Relaxed structures from a DFT study of Ru substituting for Al at the Σ5 (210)[001] symmetric tilt grain boundary in L12 Al3Sc

They can include metastable forms and reference structures, such as a clean host or a free molecule. Learned potentials proposed many of the starting structures, and made any amorphous part.

A periodic cell (Al125RuSc42), relaxed in r2SCAN with the first 24 atoms held:
168
Lattice="12.2598 0 0 0 9.1379 0 0 0 26.415" pbc="T T T"
Al 2.043 1.541 0.216
Al 6.13 1.541 0.216
Al 10.217 1.541 0.216
Sc 0 8.482 0.871
Sc 4.087 8.482 0.871
Sc 8.173 8.482 0.871
Al 2.043 4.019 1.262
Al 6.13 4.019 1.262
Al 10.217 4.019 1.262
Al 0 2.273 1.929
Al 4.087 2.273 1.929
Al 8.173 2.273 1.929
Al 0 6.841 24.487
Al 4.087 6.841 24.487
Al 8.173 6.841 24.487
Al 2.043 8.588 25.153
Al 6.13 8.588 25.153
Al 10.217 8.588 25.153
Sc 0 3.913 25.544
Sc 4.087 3.913 25.544
Sc 8.173 3.913 25.544
Al 2.043 6.11 26.199
Al 6.13 6.11 26.199
Al 10.217 6.11 26.199
Al 2.044 6.932 2.256
Al 6.131 6.932 2.257
Al 10.217 6.932 2.257
Al 2.043 0.471 2.868
Al 6.13 0.472 2.865
Al 10.216 0.472 2.865
Sc 4.089 5.038 2.973
Sc 8.174 5.035 2.973
Sc 12.257 5.038 2.973
Al -0.001 7.81 3.831
Al 4.086 7.81 3.83
Al 8.172 7.808 3.834
Al 2.041 3.215 3.889
Al 6.128 3.214 3.889
Al 10.214 3.213 3.889
Sc 0.001 1.403 4.759
Sc 4.082 1.405 4.758
Sc 8.171 1.401 4.756
Al 2.042 5.945 4.813
Al 6.132 5.943 4.817
Al 10.212 5.944 4.817
Al 4.085 4.133 5.713
Al 8.171 4.132 5.715
Al 12.257 4.133 5.713
Al 2.042 8.706 5.653
Al 6.126 8.708 5.658
Al 10.217 8.709 5.66
Al 2.042 2.307 6.63
Al 6.125 2.311 6.618
Al 10.218 2.31 6.618
Sc 4.086 6.883 6.604
Sc 8.171 6.884 6.611
Sc 12.258 6.882 6.605
Al 0.019 0.491 7.53
Al 4.063 0.492 7.53
Al 8.172 0.485 7.514
Al 6.128 5.048 7.564
Al 10.216 5.048 7.563
Al 2.042 5.058 7.553
Al 2.042 7.821 8.401
Al 6.124 7.809 8.404
Al 10.219 7.809 8.405
Sc 0.007 3.23 8.469
Sc 4.076 3.228 8.47
Sc 8.172 3.209 8.472
Al 6.122 1.409 9.343
Al 10.222 1.409 9.345
Al 2.041 1.404 9.434
Al 8.171 5.932 9.378
Al 0.02 5.961 9.39
Al 4.063 5.96 9.39
Sc 8.169 8.704 10.245
Sc 4.093 8.712 10.277
Sc 12.249 8.711 10.281
Al 6.109 4.111 10.352
Al 10.231 4.111 10.352
Al 2.041 4.166 10.351
Al 6.128 6.787 10.943
Al 10.212 6.786 10.943
Al 2.042 6.915 10.976
Al 0.07 2.256 11.306
Al 4.013 2.255 11.309
Al 8.171 2.324 11.292
Ru 2.044 0.547 11.902
Al 6.142 0.598 11.945
Al 10.199 0.598 11.946
Sc 4.088 5.226 12.311
Sc 8.171 5.23 12.326
Sc 12.257 5.224 12.309
Al 2.039 2.94 12.959
Al 6.077 3.048 12.988
Al 10.26 3.047 12.986
Al 6.132 7.619 13.401
Al 10.215 7.62 13.401
Al 2.042 7.705 13.417
Sc 0.035 0.658 14.016
Sc 4.051 0.656 14.018
Sc 8.171 0.676 14.073
Al 2.044 5.145 14.388
Al 10.216 5.147 14.45
Al 6.132 5.149 14.45
Al 0.018 6.869 15.101
Al 4.068 6.87 15.102
Al 8.172 6.874 15.117
Al 6.122 2.197 15.448
Al 10.225 2.198 15.446
Al 2.044 2.199 15.469
Sc 0.004 4.099 16.135
Sc 4.083 4.099 16.136
Al 2.043 8.663 16.069
Al 6.122 8.674 16.056
Al 10.226 8.674 16.055
Sc 8.173 4.114 16.16
Al 0 1.329 17.019
Al 4.086 1.33 17.021
Al 8.173 1.34 17.023
Al 2.044 5.931 17.05
Al 6.127 5.932 17.072
Al 10.221 5.931 17.074
Sc -0.001 7.739 17.946
Sc 4.086 7.74 17.946
Sc 8.173 7.745 17.939
Al 2.043 3.204 17.997
Al 6.126 3.204 18.001
Al 10.22 3.204 18.001
Al 2.043 0.441 18.846
Al 6.129 0.449 18.843
Al 10.217 0.448 18.845
Al 0.006 5.014 18.889
Al 4.079 5.014 18.89
Al 8.172 5.02 18.898
Sc 0.001 2.277 19.806
Sc 4.085 2.278 19.807
Sc 8.173 2.281 19.801
Al 2.042 6.84 19.798
Al 6.129 6.847 19.8
Al 10.215 6.847 19.799
Al -0.001 8.672 20.698
Al 4.085 8.672 20.698
Al 8.173 8.677 20.698
Al 2.042 4.107 20.757
Al 6.129 4.109 20.755
Al 10.215 4.108 20.755
Al 2.042 1.353 21.595
Al 6.13 1.353 21.595
Al 10.215 1.351 21.594
Sc 4.085 5.946 21.66
Sc 8.172 5.95 21.66
Sc 12.258 5.946 21.66
Al 2.041 7.761 22.526
Al 6.128 7.763 22.527
Al 10.214 7.762 22.527
Al 4.086 3.219 22.582
Al 8.172 3.221 22.581
Al 12.258 3.219 22.581
Sc -0.001 0.45 23.431
Sc 4.085 0.451 23.431
Sc 8.173 0.451 23.434
Al 2.04 5.024 23.549
Al 6.126 5.025 23.549
Al 10.213 5.025 23.549
Al 2.043 2.35 24.158
Al 6.129 2.351 24.157
Al 10.215 2.351 24.158

A periodic cell (Al125RuSc42), relaxed in r2SCAN with the first 24 atoms held:
168
Lattice="12.2598 0 0 0 9.1379 0 0 0 26.415" pbc="T T T"
Al 2.043 1.541 0.216
Al 6.13 1.541 0.216
Al 10.217 1.541 0.216
Sc 0 8.482 0.871
Sc 4.087 8.482 0.871
Sc 8.173 8.482 0.871
Al 2.043 4.019 1.262
Al 6.13 4.019 1.262
Al 10.217 4.019 1.262
Al 0 2.273 1.929
Al 4.087 2.273 1.929
Al 8.173 2.273 1.929
Al 0 6.841 24.487
Al 4.087 6.841 24.487
Al 8.173 6.841 24.487
Al 2.043 8.588 25.153
Al 6.13 8.588 25.153
Al 10.217 8.588 25.153
Sc 0 3.913 25.544
Sc 4.087 3.913 25.544
Sc 8.173 3.913 25.544
Al 2.043 6.11 26.199
Al 6.13 6.11 26.199
Al 10.217 6.11 26.199
Al 2.045 6.926 2.261
Al 6.129 6.929 2.261
Al 10.219 6.929 2.261
Al 2.044 0.466 2.873
Al 6.129 0.466 2.867
Al 10.217 0.466 2.867
Sc 0.002 5.027 2.982
Sc 4.085 5.028 2.982
Sc 8.173 5.031 2.97
Al 0.001 7.803 3.84
Al 4.084 7.804 3.84
Al 8.173 7.801 3.839
Al 2.042 3.197 3.9
Al 6.125 3.204 3.891
Al 10.218 3.204 3.89
Sc 0.001 1.389 4.764
Sc 4.082 1.39 4.765
Sc 8.172 1.394 4.766
Al 2.042 5.943 4.825
Al 6.127 5.934 4.819
Al 10.217 5.936 4.819
Al 0.014 4.114 5.718
Al 4.069 4.113 5.719
Al 8.171 4.122 5.708
Al 2.042 8.699 5.665
Al 6.117 8.696 5.666
Al 10.226 8.697 5.668
Al 6.115 2.282 6.618
Al 10.227 2.281 6.618
Sc 0.006 6.878 6.614
Sc 4.077 6.877 6.614
Sc 8.172 6.868 6.613
Al 2.042 2.248 6.73
Al 8.172 0.464 7.525
Al 0.096 0.502 7.614
Al 3.987 0.502 7.614
Al 6.129 5.033 7.554
Al 10.216 5.033 7.554
Al 2.042 5.056 7.561
Sc 4.111 3.214 8.449
Sc 12.232 3.215 8.448
Al 6.116 7.802 8.413
Al 10.226 7.802 8.413
Sc 8.172 3.186 8.456
Al 2.042 7.915 8.464
Al 6.133 1.366 9.328
Al 10.212 1.364 9.326
Ru 2.04 1.395 9.391
Al 4.085 5.911 9.369
Al 8.172 5.914 9.368
Al 12.257 5.91 9.369
Al 2.039 3.991 10.309
Al 6.122 4.085 10.336
Al 10.22 4.087 10.333
Sc 4.11 8.626 10.332
Sc 12.234 8.626 10.332
Sc 8.17 8.677 10.269
Al 2.04 6.69 10.917
Al 6.14 6.739 10.936
Al 10.2 6.742 10.937
Al 0.05 2.278 11.193
Al 4.033 2.28 11.194
Al 8.171 2.315 11.27
Al 2.042 0.638 11.852
Al 6.129 0.625 11.938
Al 10.215 0.622 11.938
Sc 4.086 5.199 12.313
Sc 8.172 5.19 12.308
Sc 12.256 5.198 12.314
Al 2.041 3.058 13.029
Al 6.097 3.06 12.995
Al 10.239 3.058 12.995
Al 2.039 7.668 13.326
Al 6.117 7.646 13.37
Al 10.226 7.646 13.372
Sc 0.01 0.741 14.04
Sc 4.073 0.738 14.041
Sc 8.173 0.722 14.061
Al 2.042 5.212 14.422
Al 6.128 5.179 14.434
Al 10.216 5.177 14.435
Al 0.001 6.914 15.093
Al 4.081 6.916 15.091
Al 8.171 6.908 15.09
Al 2.042 2.229 15.478
Al 6.127 2.24 15.454
Al 10.218 2.24 15.455
Al 2.043 8.709 16.034
Al 6.124 8.71 16.037
Al 10.222 8.71 16.038
Sc 0.004 4.142 16.13
Sc 4.079 4.143 16.13
Sc 8.172 4.143 16.134
Al 4.088 1.372 17.022
Al 8.173 1.375 17.019
Al 12.256 1.371 17.023
Al 2.043 5.969 17.056
Al 6.128 5.966 17.059
Al 10.219 5.966 17.06
Sc 0 7.778 17.929
Sc 4.084 7.778 17.927
Sc 8.172 7.781 17.925
Al 2.042 3.24 17.997
Al 6.127 3.242 17.996
Al 10.217 3.242 17.997
Al 2.042 0.477 18.838
Al 6.128 0.477 18.837
Al 10.216 0.476 18.838
Al 0 5.048 18.884
Al 4.082 5.048 18.885
Al 8.171 5.049 18.885
Sc 4.085 2.306 19.798
Sc 8.172 2.306 19.795
Sc 12.258 2.307 19.798
Al 2.042 6.875 19.791
Al 6.128 6.874 19.789
Al 10.216 6.874 19.789
Al 6.128 4.133 20.749
Al 10.214 4.133 20.749
Al 0 8.698 20.694
Al 4.084 8.697 20.693
Al 8.172 8.697 20.694
Al 2.041 4.133 20.752
Al 2.042 1.371 21.59
Al 6.128 1.371 21.591
Al 10.215 1.371 21.591
Sc 4.085 5.968 21.655
Sc 8.172 5.968 21.653
Sc 12.258 5.968 21.654
Al 2.041 7.778 22.523
Al 6.128 7.779 22.521
Al 10.213 7.779 22.522
Al 4.085 3.234 22.577
Al 8.171 3.235 22.576
Al 12.258 3.235 22.577
Sc -0.001 0.462 23.433
Sc 4.086 0.461 23.432
Sc 8.172 0.462 23.435
Al 2.041 5.036 23.544
Al 6.127 5.036 23.545
Al 10.213 5.037 23.545
Al 2.042 2.361 24.155
Al 6.128 2.361 24.154
Al 10.216 2.361 24.154

A slab (Al125RuSc42), relaxed in r2SCAN with the first 24 atoms held:
168
Lattice="12.2598 0 0 0 9.1379 0 0 0 38.92" pbc="T T F"
Al 0.001 6.84 17.536
Al 4.088 6.84 17.536
Al 8.174 6.84 17.536
Al 2.044 8.568 18.208
Al 6.131 8.568 18.208
Al 10.217 8.568 18.208
Sc 0.001 3.914 18.576
Sc 4.088 3.914 18.576
Sc 8.174 3.914 18.576
Al 2.044 6.105 19.265
Al 6.131 6.105 19.265
Al 10.217 6.105 19.265
Al 2.044 1.536 19.653
Al 6.131 1.536 19.653
Al 10.217 1.536 19.653
Sc 0.001 8.483 20.342
Sc 4.088 8.483 20.342
Sc 8.174 8.483 20.342
Al 2.044 3.999 20.71
Al 6.131 3.999 20.71
Al 10.217 3.999 20.71
Al 0.001 2.271 21.382
Al 4.088 2.271 21.382
Al 8.174 2.271 21.382
Al 2.038 7.724 6.488
Al 6.125 7.724 6.488
Al 10.211 7.724 6.488
Sc 4.082 0.468 7.268
Sc 8.169 0.468 7.268
Sc 12.256 0.468 7.268
Al 2.037 5.137 7.476
Al 6.124 5.137 7.476
Al 10.21 5.137 7.476
Al 4.082 6.815 8.108
Al 8.169 6.815 8.108
Al 12.255 6.815 8.108
Al 2.041 2.314 8.264
Al 6.127 2.314 8.264
Al 10.214 2.314 8.264
Al 2.04 8.662 9.116
Al 6.126 8.662 9.116
Al 10.213 8.662 9.116
Sc 4.083 4.134 9.236
Sc 8.169 4.134 9.236
Sc 12.256 4.134 9.236
Al 4.083 1.382 10.034
Al 8.17 1.382 10.034
Al 12.256 1.382 10.034
Al 2.039 5.969 10.125
Al 6.126 5.969 10.125
Al 10.212 5.969 10.125
Al 2.04 3.202 11.012
Al 6.127 3.202 11.012
Al 10.213 3.202 11.012
Sc 4.083 7.792 11.015
Sc 8.169 7.792 11.016
Sc 12.256 7.792 11.016
Al 2.041 0.48 11.903
Al 6.127 0.48 11.903
Al 10.214 0.48 11.904
Al 4.083 5.049 11.95
Al 8.17 5.049 11.95
Al 12.256 5.049 11.95
Sc 4.084 2.302 12.836
Sc 8.17 2.302 12.836
Sc 12.257 2.302 12.836
Al 2.041 6.869 12.857
Al 6.127 6.869 12.857
Al 10.214 6.869 12.857
Al 2.041 4.131 13.797
Al 6.128 4.131 13.797
Al 10.214 4.131 13.797
Al 4.084 8.698 13.764
Al 8.17 8.698 13.764
Al 12.257 8.698 13.764
Al 2.04 1.372 14.643
Al 6.127 1.371 14.643
Al 10.213 1.372 14.643
Sc 4.084 5.966 14.719
Sc 8.171 5.966 14.719
Sc 12.257 5.966 14.719
Al -0.001 3.233 15.617
Al 4.086 3.233 15.617
Al 8.172 3.233 15.617
Al 2.041 7.783 15.585
Al 6.127 7.782 15.586
Al 10.214 7.783 15.585
Sc 0 0.468 16.505
Sc 4.086 0.468 16.507
Sc 8.173 0.468 16.506
Al 2.042 5.038 16.595
Al 6.129 5.038 16.595
Al 10.215 5.038 16.595
Al 2.043 2.37 17.191
Al 6.13 2.37 17.191
Al 10.217 2.371 17.191
Al 2.046 6.938 21.724
Al 6.13 6.937 21.727
Al 10.214 6.938 21.724
Al 2.046 0.469 22.317
Al 6.129 0.467 22.327
Al 10.212 0.468 22.318
Sc 0 5.037 22.412
Sc 4.09 5.036 22.416
Sc 8.171 5.035 22.417
Al 2.045 3.211 23.332
Al 6.128 3.21 23.338
Al 10.211 3.211 23.332
Al -0.001 7.803 23.287
Al 4.088 7.802 23.301
Al 8.17 7.802 23.301
Sc 4.085 1.394 24.209
Sc 8.171 1.395 24.209
Sc 12.258 1.397 24.183
Al 2.045 5.939 24.271
Al 6.128 5.941 24.283
Al 10.211 5.939 24.271
Al 2.042 8.695 25.106
Al 6.128 8.699 25.137
Al 10.214 8.695 25.106
Al 4.088 4.126 25.163
Al 8.169 4.125 25.163
Al 12.258 4.125 25.152
Al 2.043 2.293 26.063
Al 6.127 2.298 26.071
Al 10.213 2.295 26.062
Sc 4.084 6.868 26.085
Sc 8.172 6.868 26.085
Sc 12.257 6.876 26.051
Al 12.257 0.474 26.919
Al 4.091 0.475 26.977
Al 8.161 0.476 26.978
Al 2.044 5.049 27.015
Al 6.128 5.045 27.02
Al 10.212 5.048 27.015
Sc 4.093 3.217 27.915
Sc 8.161 3.217 27.915
Sc 12.257 3.215 27.889
Al 2.047 7.788 27.879
Al 6.128 7.761 27.938
Al 10.209 7.79 27.88
Al 1.988 1.435 28.807
Al 6.127 1.387 28.813
Al 10.266 1.435 28.806
Al 12.257 5.963 28.833
Al 4.096 5.952 28.891
Al 8.158 5.952 28.892
Sc 12.257 8.683 29.623
Sc 4.046 8.711 29.707
Sc 8.207 8.712 29.707
Al 1.975 4.057 29.779
Al 6.127 4.102 29.825
Al 10.281 4.056 29.779
Ru 12.257 2.28 30.595
Al 2.024 6.869 30.606
Al 10.23 6.87 30.608
Al 6.127 6.897 30.703
Al 4.086 2.235 30.848
Al 8.169 2.237 30.847
Al 1.892 0.679 31.341
Al 10.363 0.679 31.339
Al 6.128 0.564 31.436
Sc 4.028 5.02 31.639
Sc 8.227 5.02 31.641
Sc 12.257 5.106 31.64
Al 1.877 3.139 32.277
Al 10.379 3.138 32.275
Al 6.126 3.175 32.416

A slab (Al125RuSc42), relaxed in r2SCAN with the first 24 atoms held:
168
Lattice="12.2598 0 0 0 9.1379 0 0 0 38.92" pbc="T T F"
Al 0.001 6.84 17.536
Al 4.088 6.84 17.536
Al 8.174 6.84 17.536
Al 2.044 8.568 18.208
Al 6.131 8.568 18.208
Al 10.217 8.568 18.208
Sc 0.001 3.914 18.576
Sc 4.088 3.914 18.576
Sc 8.174 3.914 18.576
Al 2.044 6.105 19.265
Al 6.131 6.105 19.265
Al 10.217 6.105 19.265
Al 2.044 1.536 19.653
Al 6.131 1.536 19.653
Al 10.217 1.536 19.653
Sc 0.001 8.483 20.342
Sc 4.088 8.483 20.342
Sc 8.174 8.483 20.342
Al 2.044 3.999 20.71
Al 6.131 3.999 20.71
Al 10.217 3.999 20.71
Al 0.001 2.271 21.382
Al 4.088 2.271 21.382
Al 8.174 2.271 21.382
Al 2.038 7.723 6.491
Al 6.124 7.723 6.491
Al 10.211 7.723 6.491
Sc 4.082 0.467 7.272
Sc 8.169 0.467 7.272
Sc 12.255 0.467 7.272
Al 2.037 5.136 7.479
Al 6.124 5.136 7.479
Al 10.21 5.136 7.479
Al 4.082 6.814 8.111
Al 8.168 6.814 8.111
Al 12.255 6.814 8.111
Al 2.041 2.313 8.267
Al 6.127 2.313 8.267
Al 10.214 2.313 8.267
Al 2.04 8.661 9.119
Al 6.126 8.661 9.119
Al 10.213 8.661 9.119
Sc 4.083 4.133 9.238
Sc 8.169 4.133 9.238
Sc 12.256 4.133 9.238
Al 4.083 1.381 10.037
Al 8.17 1.381 10.037
Al 12.256 1.381 10.037
Al 2.039 5.968 10.127
Al 6.126 5.968 10.127
Al 10.212 5.968 10.127
Al 2.04 3.202 11.014
Al 6.127 3.201 11.014
Al 10.213 3.202 11.014
Sc 4.083 7.792 11.018
Sc 8.169 7.792 11.018
Sc 12.256 7.791 11.018
Al 2.04 0.479 11.906
Al 6.127 0.479 11.906
Al 10.214 0.479 11.905
Al 4.083 5.049 11.952
Al 8.169 5.049 11.951
Al 12.256 5.049 11.952
Sc 4.083 2.302 12.838
Sc 8.17 2.302 12.838
Sc 12.257 2.302 12.838
Al 2.041 6.869 12.859
Al 6.127 6.868 12.858
Al 10.214 6.868 12.858
Al 2.041 4.131 13.799
Al 6.128 4.131 13.799
Al 10.214 4.131 13.798
Al 4.083 8.697 13.766
Al 8.17 8.698 13.765
Al 12.257 8.697 13.766
Al 2.04 1.372 14.645
Al 6.127 1.372 14.644
Al 10.213 1.371 14.644
Sc 4.084 5.966 14.721
Sc 8.171 5.966 14.72
Sc 12.257 5.966 14.721
Al -0.001 3.233 15.618
Al 4.086 3.233 15.618
Al 8.172 3.233 15.618
Al 2.041 7.782 15.587
Al 6.128 7.783 15.586
Al 10.213 7.783 15.586
Sc -0.001 0.468 16.507
Sc 4.086 0.468 16.507
Sc 8.173 0.468 16.506
Al 2.042 5.038 16.596
Al 6.13 5.038 16.596
Al 10.215 5.038 16.596
Al 2.043 2.371 17.192
Al 6.131 2.371 17.192
Al 10.216 2.371 17.192
Al 2.043 6.936 21.726
Al 6.128 6.939 21.726
Al 10.219 6.939 21.726
Al 2.043 0.467 22.316
Al 6.129 0.469 22.32
Al 10.216 0.469 22.32
Sc 0.003 5.035 22.424
Sc 4.085 5.036 22.423
Sc 8.174 5.038 22.405
Al 2.042 3.206 23.331
Al 6.127 3.214 23.332
Al 10.216 3.214 23.332
Al -0.001 7.803 23.294
Al 4.086 7.803 23.293
Al 8.173 7.804 23.298
Sc -0.001 1.397 24.195
Sc 4.085 1.397 24.196
Sc 8.172 1.4 24.193
Al 2.043 5.939 24.287
Al 6.129 5.941 24.274
Al 10.215 5.941 24.273
Al 2.042 8.697 25.104
Al 6.13 8.702 25.115
Al 10.214 8.702 25.114
Al 0.013 4.128 25.169
Al 4.071 4.129 25.169
Al 8.172 4.131 25.15
Al 2.043 2.293 26.064
Al 6.132 2.301 26.052
Al 10.214 2.3 26.053
Sc 0.001 6.876 26.071
Sc 4.084 6.876 26.07
Sc 8.172 6.871 26.079
Al 0.009 0.485 26.964
Al 4.074 0.485 26.964
Al 8.171 0.48 26.959
Al 6.126 5.054 27.019
Al 10.22 5.053 27.017
Al 2.042 5.042 27.152
Sc 4.105 3.216 27.899
Sc 8.171 3.224 27.884
Sc 12.239 3.216 27.899
Al 2.043 7.802 27.872
Al 6.123 7.768 27.894
Al 10.222 7.766 27.895
Al 6.137 1.4 28.782
Al 10.207 1.4 28.784
Al 2.041 1.52 28.856
Al 0.048 5.901 28.887
Al 4.036 5.901 28.888
Al 8.171 5.941 28.874
Sc 0.002 8.697 29.663
Sc 4.082 8.7 29.661
Sc 8.171 8.696 29.669
Al 6.136 4.101 29.783
Al 10.205 4.103 29.781
Ru 2.04 4.158 29.785
Al 2.043 6.821 30.467
Al 6.105 6.861 30.617
Al 10.237 6.862 30.619
Al 0.041 2.301 30.732
Al 4.042 2.303 30.733
Al 8.173 2.246 30.792
Al 2.041 0.564 31.434
Al 6.114 0.579 31.428
Al 10.227 0.577 31.425
Sc 0.053 5.025 31.62
Sc 4.031 5.022 31.622
Sc 8.171 5.035 31.641
Al 2.042 3.109 32.349
Al 6.087 3.148 32.394
Al 10.256 3.148 32.392

A slab (Al125RuSc42), relaxed in r2SCAN with the first 24 atoms held:
168
Lattice="12.2598 0 0 0 9.1379 0 0 0 38.92" pbc="T T F"
Al 0.001 6.84 17.536
Al 4.088 6.84 17.536
Al 8.174 6.84 17.536
Al 2.044 8.568 18.208
Al 6.131 8.568 18.208
Al 10.217 8.568 18.208
Sc 0.001 3.914 18.576
Sc 4.088 3.914 18.576
Sc 8.174 3.914 18.576
Al 2.044 6.105 19.265
Al 6.131 6.105 19.265
Al 10.217 6.105 19.265
Al 2.044 1.536 19.653
Al 6.131 1.536 19.653
Al 10.217 1.536 19.653
Sc 0.001 8.483 20.342
Sc 4.088 8.483 20.342
Sc 8.174 8.483 20.342
Al 2.044 3.999 20.71
Al 6.131 3.999 20.71
Al 10.217 3.999 20.71
Al 0.001 2.271 21.382
Al 4.088 2.271 21.382
Al 8.174 2.271 21.382
Al 2.038 7.722 6.491
Al 6.125 7.722 6.491
Al 10.212 7.722 6.491
Sc 4.083 0.466 7.272
Sc 8.17 0.466 7.272
Sc 12.256 0.466 7.272
Al 2.038 5.135 7.479
Al 6.124 5.135 7.479
Al 10.211 5.135 7.479
Al 4.083 6.813 8.111
Al 8.169 6.813 8.111
Al 12.256 6.813 8.111
Al 2.041 2.311 8.267
Al 6.128 2.311 8.267
Al 10.215 2.311 8.267
Al 2.04 8.66 9.119
Al 6.127 8.66 9.119
Al 10.213 8.66 9.119
Sc 4.083 4.132 9.238
Sc 8.17 4.131 9.238
Sc 12.257 4.132 9.238
Al 4.084 1.38 10.037
Al 8.17 1.38 10.037
Al 12.257 1.38 10.037
Al 2.04 5.967 10.127
Al 6.126 5.967 10.127
Al 10.213 5.967 10.127
Al 2.041 3.2 11.014
Al 6.127 3.2 11.014
Al 10.214 3.2 11.014
Sc 4.083 7.79 11.018
Sc 8.17 7.79 11.018
Sc 12.257 7.79 11.018
Al 2.041 0.478 11.905
Al 6.128 0.478 11.905
Al 10.214 0.478 11.906
Al 4.084 5.048 11.951
Al 8.17 5.048 11.951
Al 12.257 5.048 11.951
Sc 4.084 2.3 12.838
Sc 8.171 2.301 12.838
Sc 12.258 2.301 12.838
Al 2.041 6.867 12.859
Al 6.128 6.867 12.859
Al 10.215 6.867 12.859
Al 2.042 4.13 13.799
Al 6.128 4.13 13.799
Al 10.215 4.13 13.799
Al 4.084 8.697 13.765
Al 8.171 8.697 13.765
Al 12.257 8.697 13.765
Al 2.041 1.371 14.645
Al 6.127 1.371 14.644
Al 10.214 1.371 14.644
Sc 4.085 5.965 14.721
Sc 8.171 5.966 14.72
Sc 12.258 5.965 14.721
Al -0.001 3.232 15.619
Al 4.086 3.232 15.618
Al 8.173 3.233 15.619
Al 2.041 7.781 15.586
Al 6.128 7.782 15.586
Al 10.214 7.782 15.586
Sc 0 0.468 16.506
Sc 4.087 0.467 16.506
Sc 8.173 0.468 16.507
Al 2.043 5.037 16.596
Al 6.13 5.037 16.596
Al 10.216 5.037 16.596
Al 2.044 2.37 17.191
Al 6.13 2.37 17.192
Al 10.217 2.37 17.192
Al 2.043 6.947 21.721
Al 6.133 6.949 21.726
Al 10.214 6.949 21.726
Al 2.042 0.473 22.324
Al 6.132 0.476 22.326
Al 10.212 0.476 22.327
Sc 4.09 5.046 22.398
Sc 8.173 5.046 22.403
Sc 12.256 5.046 22.398
Al 2.041 3.219 23.329
Al 6.13 3.221 23.332
Al 10.211 3.221 23.333
Al 4.086 7.81 23.295
Al 8.172 7.814 23.304
Al 12.258 7.81 23.295
Sc 4.085 1.401 24.205
Sc 8.171 1.407 24.208
Sc 12.256 1.401 24.205
Al 2.041 5.949 24.26
Al 6.133 5.953 24.272
Al 10.208 5.953 24.271
Al 4.087 4.141 25.138
Al 12.254 4.141 25.139
Al 2.041 8.705 25.127
Al 6.131 8.715 25.132
Al 10.211 8.715 25.132
Al 8.17 4.145 25.157
Al 2.041 2.307 26.051
Al 6.131 2.314 26.065
Al 10.21 2.315 26.066
Sc 4.086 6.884 26.062
Sc 8.172 6.886 26.091
Sc 12.255 6.884 26.061
Al 0.007 0.481 26.981
Al 4.07 0.482 26.981
Al 8.17 0.502 26.985
Al 2.041 5.053 26.967
Al 6.119 5.077 27.031
Al 10.223 5.075 27.029
Sc 0.003 3.237 27.865
Sc 4.076 3.236 27.867
Sc 8.169 3.259 27.911
Al 2.041 7.749 27.943
Al 6.123 7.786 27.925
Al 10.22 7.786 27.925
Al 2.04 1.438 28.832
Al 6.12 1.438 28.8
Al 10.219 1.438 28.802
Al 0.089 5.985 28.874
Al 3.992 5.986 28.873
Al 8.17 5.985 28.888
Al 2.039 4.218 29.713
Sc 0.003 8.715 29.72
Sc 4.076 8.718 29.717
Sc 8.17 8.758 29.726
Al 6.073 4.173 29.809
Al 10.265 4.174 29.809
Ru 2.041 6.934 30.462
Al 6.117 6.91 30.64
Al 10.223 6.91 30.644
Al 0.044 2.313 30.769
Al 4.04 2.31 30.771
Al 8.172 2.328 30.85
Al 6.094 0.681 31.445
Al 10.244 0.679 31.449
Al 2.039 0.404 31.518
Sc 8.17 5.106 31.647
Sc 0.259 5.249 31.651
Sc 3.828 5.243 31.652
Al 2.04 3.078 32.429
Al 6.062 3.292 32.417
Al 10.285 3.291 32.418
